Relaxed structures from a DFT study of a Ge dangling bond (backed by three Ge) near the interface of Al2O3 on Ge(001)

They can include metastable forms and reference structures, such as a clean host or a free molecule. Learned potentials proposed many of the starting structures, and made any amorphous part.

A periodic cell (Al52Ge96H3O90, net moment 1 μB), relaxed in r2SCAN:
241
Lattice="11.3521 0 0 0 11.3521 0 0.9681 0.4424 29.8057" pbc="T T T"
O 8.539 8.755 0.085
Ge 2.082 1.973 0.508
Ge 4.403 4.23 0.487
Ge 5.024 10.588 0.455
Ge 7.498 1.421 0.711
Ge 10.591 4.886 0.74
Ge 1.076 6.545 0.815
Ge 7.464 7.463 0.848
Ge 9.898 9.728 0.874
Ge 3.353 0.338 1.91
Ge 5.983 2.94 1.931
Ge 0.299 3.032 1.907
Ge 3.078 5.741 1.961
Ge 5.832 8.811 2.001
Ge 8.847 5.864 2.112
Ge 0.247 8.48 2.08
Ge 8.78 0.062 2.216
Ge 1.755 10.135 3.234
Ge 4.464 7.26 3.345
Ge 10.29 1.564 3.398
Ge 7.337 4.424 3.385
Ge 4.638 1.605 3.523
Ge 1.751 4.308 3.469
Ge 10.186 7.243 3.633
Ge 7.334 10.006 3.569
Ge 0.358 0.141 4.794
Ge 8.797 2.98 4.79
Ge 5.924 5.86 4.799
Ge 3.074 8.687 4.773
Ge 5.976 0.136 4.937
Ge 3.151 2.954 4.922
Ge 0.308 5.751 4.884
Ge 8.765 8.648 4.999
Ge 1.724 1.526 6.311
Ge 7.415 1.58 6.291
Ge 4.545 4.438 6.276
Ge 10.206 4.364 6.276
Ge 7.328 7.206 6.332
Ge 1.69 7.252 6.254
Ge 4.5 10.052 6.267
Ge 10.246 10.116 6.273
Ge 8.826 0.16 7.711
Ge 0.266 2.952 7.703
Ge 5.96 2.998 7.683
Ge 3.113 5.84 7.688
Ge 8.781 5.777 7.699
Ge 0.261 8.647 7.685
Ge 5.912 8.655 7.714
Ge 3.12 11.453 7.724
Ge 4.557 1.546 9.112
Ge 1.697 4.396 9.112
Ge 7.369 4.383 9.131
Ge 4.508 7.236 9.139
Ge 10.185 7.222 9.117
Ge 1.668 10.053 9.119
Ge 7.362 10.089 9.111
Ge 10.218 1.56 9.159
Ge 3.092 2.922 10.519
Ge 5.948 5.817 10.522
Ge 11.617 5.806 10.543
Ge 8.734 8.626 10.525
Ge 3.075 8.651 10.534
Ge 11.63 11.475 10.55
Ge 5.987 0.171 10.572
Ge 8.757 2.955 10.554
Ge 4.555 4.337 11.887
Ge 10.183 4.359 11.943
Ge 4.497 10.089 11.911
Ge 10.137 10.087 11.909
Ge 1.703 1.507 12.014
Ge 7.307 7.239 11.998
Ge 1.656 7.266 11.977
Ge 7.395 1.581 12.074
Ge 3.124 5.746 13.24
Ge 8.748 5.763 13.344
Ge 11.546 8.739 13.348
Ge 11.529 2.865 13.38
Ge 5.843 8.707 13.377
Ge 5.93 3.025 13.464
Ge 8.81 11.445 13.464
Ge 3.172 11.452 13.451
Ge 1.681 4.332 14.603
Ge 4.454 7.148 14.723
Ge 10.114 7.281 14.69
Ge 7.176 10.193 14.846
Ge 4.659 1.462 14.944
Ge 7.484 4.332 14.921
Ge 1.64 10.091 14.856
Ge 10.288 1.433 15.019
Ge 11.633 5.834 15.871
Ge 2.948 2.79 16.021
Ge 6.257 6.124 16.045
Ge 2.675 8.235 16.049
Ge 8.53 8.627 16.022
Ge 8.41 2.412 16.201
Ge 6.505 0.728 16.48
Ge 0.659 0.316 16.572
O 1.373 7.014 16.845
O 7.323 7.43 16.77
H 10.949 5.1 17.035
O 1.72 1.86 17.096
O 3.421 9.07 17.354
O 9.16 9.534 17.36
O 3.363 3.66 17.536
O 6.115 3.319 17.572
O 5.626 6.011 17.733
O 8.797 2.614 17.953
O 11.787 10.882 18.091
Al 4.923 4.389 18.182
O 6.321 0.841 18.344
O 6.185 9.409 18.331
Al 1.803 3.158 18.579
Al 1.04 6.728 18.637
Al 6.552 7.588 18.578
Al 4.458 9.125 18.684
Al 7.105 2.507 18.797
O 1.736 5.096 18.864
O 11.418 3.066 19.017
Al 8.753 9.358 19.04
O 1.478 8.255 19.271
O 10.786 6.183 19.369
O 8.161 7.68 19.365
Al 11.902 9.713 19.421
Al 9.878 2.196 19.563
O 4.975 7.715 19.606
Al 6.173 10.914 19.635
O 4.314 10.517 19.745
O 4.412 4.702 19.798
O 10.296 9.044 19.862
O 7.893 10.521 19.971
O 8.158 1.759 20.079
O 6.817 3.701 20.119
Al 11.16 4.54 20.101
O 2.52 2.977 20.213
Al 2.733 4.871 20.377
Al 9.851 7.36 20.393
O 10.289 0.713 20.56
O 9.691 3.725 20.657
O 1.401 10.689 20.724
Al 5.593 4.4 21.148
Al 3.145 10.534 21.072
O 2.991 6.494 21.16
Al 8.241 0.356 21.303
Al 8.124 3.203 21.347
O 1.062 4.897 21.323
Al 4.537 7.483 21.317
O 6.249 0.361 21.392
Al 11.606 0.428 21.639
O 5.614 6.08 21.671
O 8.798 6.909 21.811
O 11.193 7.31 21.793
Al 2.711 2.369 21.89
O 3.487 0.687 21.975
Al 1.421 6.53 21.992
O 3.572 9.018 21.951
O 4.531 3.308 22.054
O 6.308 8.362 22.132
O 0.975 1.869 22.33
Al 7.098 6.771 22.295
O 8.483 1.763 22.442
O 7.315 4.375 22.438
Al 5.11 0.681 22.749
O 8.38 10.375 22.701
Al 10.015 7.074 23.102
O 11.258 10.87 23.14
Al 6.827 9.619 23.221
O 2.583 3.216 23.527
O 1.774 6.619 23.646
O 5.266 10.445 23.594
Al 3.937 9.161 23.699
Al 4.311 3.44 23.82
Al 9.73 10.273 23.934
Al 0.884 2.669 24.048
O 7.427 6.443 24.012
Al 8.811 1.865 24.134
O 4.949 1.793 24.162
Al 7.13 4.585 24.181
O 9.952 8.474 24.175
O 10.377 5.784 24.279
O 10.267 2.873 24.351
O 4.492 7.69 24.374
O 5.293 4.794 24.523
Al 1.065 10.899 24.532
O 7.383 2.775 24.638
O 2.653 10.049 24.596
Al 12.125 5.896 24.767
O 7.128 9.064 24.93
O 9.047 11.628 24.936
O 1.297 1.215 25.058
O 0.828 4.2 25.192
Al 9.946 4.347 25.394
Al 4.893 6.381 25.417
Al 7.671 7.417 25.452
O 11.269 10.04 25.579
O 8.173 4.712 25.745
Al 5.218 1.444 25.93
Al 10.731 8.266 25.956
O 6.611 11.707 26.142
O 12.019 6.979 26.159
O 3.75 0.584 26.364
Al 7.31 3.23 26.395
Al 6.461 9.969 26.361
Al 3.266 10.144 26.35
O 6.331 6.866 26.5
O 9.076 7.639 26.459
O 2.765 3.096 26.627
Al 2.156 1.431 26.74
O 3.762 5.888 26.689
Al 8.428 11.704 26.696
O 5.625 2.958 26.76
O 8.474 2.136 27.047
Al 0.926 3.806 26.974
O 2.777 8.504 26.954
O 4.892 9.616 26.977
O 10.457 3.994 27.054
O 1.745 10.965 27.231
Al 2.152 6.829 27.269
O 7.966 9.987 27.355
Al 11.311 10.575 27.424
O 11.978 2.142 27.528
O 10.031 11.744 27.515
Al 3.486 4.339 27.579
O 10.747 8.92 27.671
Al 10.164 2.249 27.798
O 1.79 5.076 27.856
Al 9.021 8.683 27.992
Al 6.4 6.817 28.304
Al 3.875 8.61 28.446
O 6.269 5.176 28.888
O 8 7.478 28.918
H 5.55 10.539 28.909
O 2.685 1.352 28.975
O 2.537 7.329 28.972
Al 2.16 11.047 29.007
O 5.24 7.778 29.079
H 10.979 5.066 29.169
O 3.974 3.782 29.344
O 11.787 10.823 29.306
O 9.685 2.547 29.488
O 3.298 9.907 29.48
O 7.332 0.747 29.7

A periodic cell (Al52Ge96H3O90, charge +1), relaxed in HSE06:
241
Lattice="11.3521 0 0 0 11.3521 0 0.9681 0.4424 29.8057" pbc="T T T"
O 8.542 8.744 0.09
Ge 2.066 1.972 0.529
Ge 4.381 4.231 0.498
Ge 5.002 10.573 0.482
Ge 7.478 1.419 0.707
Ge 10.588 4.884 0.756
Ge 1.068 6.552 0.816
Ge 7.462 7.466 0.839
Ge 9.889 9.725 0.864
Ge 3.34 0.336 1.932
Ge 5.97 2.939 1.936
Ge 0.3 3.042 1.938
Ge 3.068 5.747 1.97
Ge 5.837 8.807 2.02
Ge 8.838 5.867 2.119
Ge 0.238 8.485 2.083
Ge 8.776 0.065 2.211
Ge 1.746 10.132 3.244
Ge 10.282 1.562 3.408
Ge 7.328 4.42 3.391
Ge 4.459 7.259 3.357
Ge 4.633 1.608 3.536
Ge 1.75 4.32 3.488
Ge 10.18 7.246 3.638
Ge 7.335 10.014 3.579
Ge 0.353 0.142 4.806
Ge 8.792 2.982 4.802
Ge 5.92 5.861 4.808
Ge 3.071 8.69 4.786
Ge 3.15 2.958 4.934
Ge 0.301 5.757 4.896
Ge 5.973 0.14 4.953
Ge 8.764 8.653 5.007
Ge 1.72 1.528 6.318
Ge 7.412 1.583 6.312
Ge 4.543 4.44 6.289
Ge 10.2 4.366 6.285
Ge 7.325 7.209 6.336
Ge 1.684 7.254 6.269
Ge 4.496 10.053 6.279
Ge 10.243 10.117 6.285
Ge 8.828 0.161 7.729
Ge 0.265 2.956 7.708
Ge 5.958 3.007 7.703
Ge 3.112 5.844 7.702
Ge 8.778 5.782 7.706
Ge 0.259 8.654 7.704
Ge 5.909 8.655 7.722
Ge 3.115 11.456 7.733
Ge 4.552 1.546 9.122
Ge 1.691 4.397 9.12
Ge 7.371 4.398 9.149
Ge 10.181 7.221 9.129
Ge 1.668 10.06 9.135
Ge 7.358 10.085 9.12
Ge 10.223 1.567 9.171
Ge 4.508 7.241 9.153
Ge 3.092 2.928 10.531
Ge 5.952 5.834 10.547
Ge 8.733 8.629 10.543
Ge 3.076 8.656 10.548
Ge 5.989 0.174 10.581
Ge 8.76 2.962 10.561
Ge 11.618 5.812 10.555
Ge 11.636 11.485 10.571
Ge 4.549 4.348 11.892
Ge 4.502 10.093 11.921
Ge 10.135 10.094 11.919
Ge 1.711 1.514 12.035
Ge 10.187 4.363 11.952
Ge 1.654 7.272 11.989
Ge 7.307 7.256 12.034
Ge 7.397 1.587 12.075
Ge 3.126 5.756 13.25
Ge 11.536 2.88 13.396
Ge 8.761 5.767 13.361
Ge 5.841 8.735 13.419
Ge 11.548 8.752 13.358
Ge 5.925 3.031 13.452
Ge 3.185 11.452 13.469
Ge 8.817 11.459 13.47
Ge 1.691 4.343 14.62
Ge 4.453 7.151 14.739
Ge 10.123 7.29 14.703
Ge 4.656 1.494 14.943
Ge 7.46 4.337 14.908
Ge 1.643 10.094 14.863
Ge 7.217 10.203 14.879
Ge 10.297 1.429 15.014
Ge 11.66 5.863 15.886
Ge 2.943 2.796 16.047
Ge 6.25 6.117 16.075
Ge 2.692 8.253 16.074
Ge 8.54 8.607 16.057
Ge 8.432 2.449 16.192
Ge 6.535 0.77 16.413
Ge 0.665 0.323 16.571
O 1.412 7.032 16.843
O 7.32 7.421 16.776
H 10.96 5.14 17.047
O 1.711 1.855 17.083
O 3.452 9.101 17.35
O 9.173 9.517 17.378
O 6.109 3.3 17.557
O 3.368 3.639 17.56
O 5.64 5.99 17.752
O 8.8 2.638 17.932
O 11.777 10.88 18.072
O 6.372 0.813 18.249
Al 4.937 4.368 18.212
O 6.195 9.401 18.331
Al 1.805 3.175 18.6
Al 1.054 6.737 18.649
Al 6.557 7.59 18.601
Al 4.471 9.13 18.692
Al 7.121 2.503 18.774
O 1.754 5.109 18.857
O 11.419 3.089 19.004
Al 8.761 9.354 19.056
O 1.477 8.276 19.246
O 10.796 6.192 19.365
O 8.168 7.68 19.37
Al 11.9 9.729 19.419
Al 9.895 2.201 19.571
O 4.977 7.719 19.606
Al 6.186 10.918 19.599
O 4.332 10.531 19.733
O 4.416 4.698 19.814
O 10.303 9.046 19.873
O 7.894 10.526 19.962
O 8.171 1.75 20.051
O 6.803 3.676 20.102
Al 11.158 4.55 20.098
O 2.517 2.987 20.222
Al 2.738 4.877 20.383
Al 9.866 7.362 20.405
O 10.33 0.731 20.534
O 9.687 3.73 20.642
O 1.414 10.694 20.712
Al 3.158 10.54 21.063
Al 5.608 4.394 21.165
O 2.987 6.502 21.16
Al 8.204 0.357 21.303
Al 8.12 3.198 21.327
O 1.063 4.902 21.31
Al 4.538 7.485 21.32
O 6.248 0.383 21.359
Al 11.622 0.434 21.634
O 5.621 6.085 21.656
O 8.799 6.91 21.811
O 11.19 7.299 21.795
Al 2.719 2.374 21.898
O 3.58 9.024 21.942
O 3.494 0.692 21.958
Al 1.419 6.523 21.997
O 4.528 3.308 22.057
O 6.305 8.361 22.132
O 0.987 1.869 22.333
Al 7.097 6.779 22.291
O 8.49 1.764 22.417
O 7.286 4.361 22.411
Al 5.113 0.685 22.731
O 8.365 10.378 22.693
Al 10.012 7.07 23.106
O 11.265 10.868 23.13
Al 6.823 9.611 23.227
O 2.587 3.214 23.533
O 1.764 6.602 23.646
O 5.269 10.448 23.57
Al 3.941 9.163 23.695
Al 4.314 3.432 23.821
Al 9.733 10.274 23.913
Al 0.888 2.667 24.048
O 7.427 6.435 24.002
Al 8.818 1.865 24.113
O 4.948 1.784 24.15
Al 7.122 4.58 24.163
O 9.948 8.477 24.166
O 10.27 2.871 24.332
O 10.373 5.783 24.28
O 4.484 7.688 24.372
O 5.288 4.792 24.518
Al 1.066 10.897 24.529
O 7.386 2.772 24.598
O 2.657 10.051 24.594
Al 12.115 5.893 24.772
O 7.112 9.05 24.928
O 9.052 11.625 24.909
O 1.295 1.212 25.052
O 0.818 4.196 25.192
Al 9.941 4.336 25.383
Al 4.876 6.377 25.418
Al 7.654 7.403 25.449
O 11.27 10.036 25.57
O 8.167 4.697 25.72
Al 5.216 1.429 25.918
Al 10.718 8.268 25.945
O 6.611 11.693 26.115
O 12.012 6.989 26.151
O 3.738 0.592 26.365
Al 7.312 3.209 26.355
O 9.062 7.635 26.448
Al 6.452 9.963 26.357
Al 3.26 10.15 26.351
O 6.317 6.856 26.5
Al 2.14 1.434 26.73
O 5.641 2.933 26.735
O 2.746 3.101 26.654
O 3.742 5.888 26.693
Al 8.428 11.693 26.663
O 8.477 2.121 27.004
Al 0.906 3.804 26.973
O 10.442 3.987 27.045
O 2.77 8.512 26.961
O 4.882 9.627 26.977
O 1.735 10.971 27.227
Al 2.137 6.843 27.268
O 7.956 9.986 27.343
Al 11.3 10.572 27.41
O 11.961 2.139 27.517
O 10.02 11.736 27.499
Al 3.438 4.359 27.6
O 10.725 8.922 27.656
Al 10.147 2.239 27.781
O 1.757 5.089 27.855
Al 9.004 8.68 27.974
Al 6.379 6.821 28.306
Al 3.86 8.618 28.449
O 6.244 5.192 28.915
O 7.983 7.487 28.921
H 5.53 10.512 28.941
O 2.644 1.355 29.013
O 2.522 7.331 28.976
Al 2.142 11.048 29.001
O 5.224 7.786 29.076
H 10.975 5.038 29.19
O 11.773 10.807 29.297
O 3.945 3.785 29.371
O 9.641 2.535 29.464
O 3.279 9.914 29.481
O 7.293 0.744 29.746

A periodic cell (Al52Ge96H3O90, charge +1), relaxed in HSE06:
241
Lattice="11.3521 0 0 0 11.3521 0 0.9681 0.4424 29.8057" pbc="T T T"
O 8.521 8.771 0.085
Ge 2.059 1.973 0.531
Ge 4.382 4.247 0.482
Ge 4.995 10.573 0.461
Ge 7.468 1.426 0.697
Ge 10.589 4.891 0.747
Ge 1.066 6.56 0.812
Ge 7.458 7.476 0.815
Ge 9.873 9.733 0.86
Ge 3.339 0.335 1.918
Ge 5.968 2.953 1.92
Ge 0.299 3.052 1.934
Ge 3.068 5.756 1.961
Ge 5.832 8.809 2.002
Ge 8.836 5.879 2.101
Ge 0.231 8.495 2.071
Ge 8.77 0.078 2.203
Ge 1.744 10.138 3.23
Ge 4.459 7.267 3.345
Ge 10.281 1.571 3.398
Ge 7.33 4.429 3.374
Ge 4.633 1.616 3.516
Ge 1.752 4.329 3.479
Ge 10.179 7.253 3.626
Ge 7.331 10.02 3.563
Ge 0.355 0.15 4.791
Ge 8.794 2.994 4.787
Ge 5.924 5.869 4.793
Ge 3.072 8.699 4.772
Ge 5.975 0.15 4.934
Ge 3.154 2.965 4.92
Ge 0.303 5.767 4.883
Ge 8.764 8.663 4.991
Ge 1.725 1.535 6.302
Ge 7.415 1.591 6.293
Ge 4.549 4.447 6.272
Ge 10.205 4.375 6.27
Ge 7.33 7.216 6.321
Ge 1.688 7.263 6.254
Ge 4.501 10.065 6.26
Ge 10.247 10.124 6.269
Ge 3.124 0.114 7.717
Ge 8.835 0.173 7.71
Ge 0.273 2.966 7.69
Ge 5.967 3.016 7.686
Ge 8.786 5.792 7.691
Ge 3.119 5.853 7.683
Ge 0.264 8.662 7.687
Ge 5.915 8.666 7.7
Ge 4.562 1.556 9.105
Ge 1.7 4.407 9.102
Ge 7.381 4.406 9.132
Ge 10.19 7.228 9.115
Ge 4.516 7.252 9.13
Ge 1.679 10.067 9.114
Ge 7.368 10.092 9.096
Ge 10.232 1.579 9.152
Ge 3.105 2.943 10.514
Ge 8.776 2.977 10.548
Ge 5.963 5.849 10.522
Ge 11.63 5.819 10.54
Ge 8.741 8.638 10.523
Ge 3.084 8.66 10.527
Ge 11.65 11.497 10.543
Ge 6.005 0.181 10.556
Ge 4.561 4.373 11.871
Ge 10.202 4.377 11.947
Ge 4.518 10.098 11.89
Ge 10.155 10.102 11.886
Ge 1.72 1.528 12.008
Ge 1.669 7.276 11.976
Ge 7.318 7.261 12.014
Ge 7.415 1.59 12.05
Ge 3.141 5.769 13.251
Ge 11.558 8.758 13.331
Ge 11.558 2.89 13.386
Ge 5.947 3.049 13.41
Ge 8.779 5.793 13.357
Ge 5.848 8.736 13.393
Ge 3.196 11.459 13.424
Ge 8.849 11.464 13.439
Ge 1.707 4.351 14.624
Ge 4.467 7.168 14.745
Ge 10.14 7.319 14.709
Ge 1.66 10.102 14.819
Ge 7.249 10.193 14.824
Ge 4.654 1.524 14.874
Ge 7.483 4.335 14.884
Ge 10.333 1.424 15
Ge 11.66 5.865 15.883
Ge 2.963 2.797 16.048
Ge 6.27 6.102 16.048
Ge 2.667 8.256 16.058
Ge 8.542 8.62 16.075
Ge 8.476 2.458 16.175
Ge 6.572 0.805 16.252
Ge 0.707 0.31 16.551
O 1.399 7.042 16.842
O 7.383 7.361 16.756
H 10.963 5.136 17.041
O 1.743 1.839 17.075
O 3.32 9.119 17.384
O 9.074 9.578 17.414
O 6.139 3.267 17.56
O 3.406 3.619 17.566
O 5.666 5.97 17.737
O 8.812 2.56 17.941
O 11.822 10.802 18.014
O 6.405 0.759 18.095
O 6.066 9.268 18.113
Al 4.978 4.341 18.23
Al 1.833 3.195 18.607
Al 6.546 7.52 18.566
Al 1.073 6.727 18.657
Al 4.363 9.02 18.698
Al 7.138 2.444 18.769
O 1.823 5.128 18.847
O 11.44 3.115 18.971
Al 8.767 9.352 19.105
Al 6.192 10.714 19.158
O 1.492 8.255 19.294
O 10.806 6.179 19.356
O 8.14 7.693 19.36
Al 11.939 9.738 19.429
Al 9.914 2.159 19.539
O 4.988 7.69 19.625
O 4.435 10.493 19.71
O 4.475 4.703 19.829
O 10.317 9.052 19.875
O 7.723 10.47 19.962
O 8.134 1.633 20.073
O 6.811 3.603 20.099
Al 11.153 4.531 20.097
O 2.553 2.993 20.22
O 10.47 0.708 20.39
Al 2.792 4.883 20.39
Al 9.907 7.359 20.416
O 9.679 3.679 20.6
O 1.497 10.705 20.694
Al 3.242 10.565 21.074
Al 5.676 4.398 21.203
O 3.035 6.491 21.203
Al 8.136 3.127 21.327
O 1.079 4.904 21.283
Al 4.582 7.503 21.372
Al 8.11 11.637 21.4
Al 11.659 0.438 21.606
O 5.713 6.115 21.648
O 8.805 6.953 21.801
O 11.202 7.276 21.782
Al 2.75 2.398 21.906
O 3.563 0.712 21.986
Al 1.44 6.514 21.994
O 3.589 9.042 21.956
O 4.518 3.368 22.087
O 6.241 8.458 22.131
O 6.397 11.505 22.059
O 1.016 1.869 22.323
Al 7.108 6.937 22.302
O 8.624 1.725 22.396
O 7.272 4.262 22.401
O 8.5 10.27 22.621
Al 5.017 0.624 23.038
Al 10.024 7.061 23.103
Al 6.746 9.855 23.105
O 11.286 10.875 23.109
O 2.566 3.251 23.531
O 1.739 6.62 23.648
Al 3.858 9.096 23.745
Al 4.285 3.48 23.847
O 5.103 10.387 23.848
Al 9.758 10.247 23.904
Al 0.885 2.67 24.046
O 7.441 6.45 23.971
Al 8.825 1.852 24.11
Al 7.129 4.583 24.135
O 10.002 8.452 24.165
O 4.845 1.846 24.291
O 10.278 2.863 24.344
O 10.373 5.76 24.262
O 4.427 7.596 24.326
O 5.306 4.796 24.534
Al 1.037 10.903 24.535
O 7.374 2.749 24.576
O 2.579 10.01 24.625
Al 12.106 5.893 24.776
O 7.117 9.125 24.832
O 9.018 11.602 24.887
O 1.298 1.217 25.049
O 0.82 4.199 25.201
Al 9.935 4.332 25.38
Al 4.879 6.362 25.427
Al 7.629 7.489 25.384
O 11.216 10.06 25.563
O 8.163 4.684 25.688
Al 10.707 8.265 25.937
Al 5.168 1.472 26.033
O 6.574 11.738 26.131
O 12.001 6.984 26.16
Al 7.304 3.208 26.329
Al 6.409 9.992 26.264
O 3.711 0.584 26.434
O 9.033 7.658 26.409
Al 3.237 10.148 26.355
O 6.317 6.903 26.466
Al 8.402 11.693 26.646
Al 2.111 1.433 26.738
O 2.747 3.092 26.663
O 3.75 5.881 26.708
O 5.646 2.976 26.803
O 8.475 2.127 26.976
Al 0.896 3.811 26.978
O 10.433 4 27.047
O 2.762 8.504 26.96
O 4.87 9.62 26.956
O 1.696 10.966 27.224
Al 2.134 6.837 27.272
O 7.913 9.989 27.294
Al 11.266 10.574 27.409
O 11.94 2.142 27.51
O 9.988 11.737 27.503
Al 3.444 4.351 27.606
O 10.698 8.92 27.649
Al 10.128 2.244 27.77
O 1.759 5.084 27.862
Al 8.966 8.696 27.929
Al 6.376 6.844 28.277
Al 3.863 8.625 28.436
O 6.235 5.217 28.898
O 7.98 7.499 28.899
H 5.523 10.522 28.915
O 2.609 1.359 29.023
O 2.529 7.329 28.976
Al 2.12 11.048 28.992
O 5.227 7.801 29.071
H 10.972 5.041 29.183
O 11.752 10.81 29.293
O 3.946 3.783 29.376
O 9.627 2.548 29.453
O 3.269 9.92 29.465
O 7.285 0.751 29.737
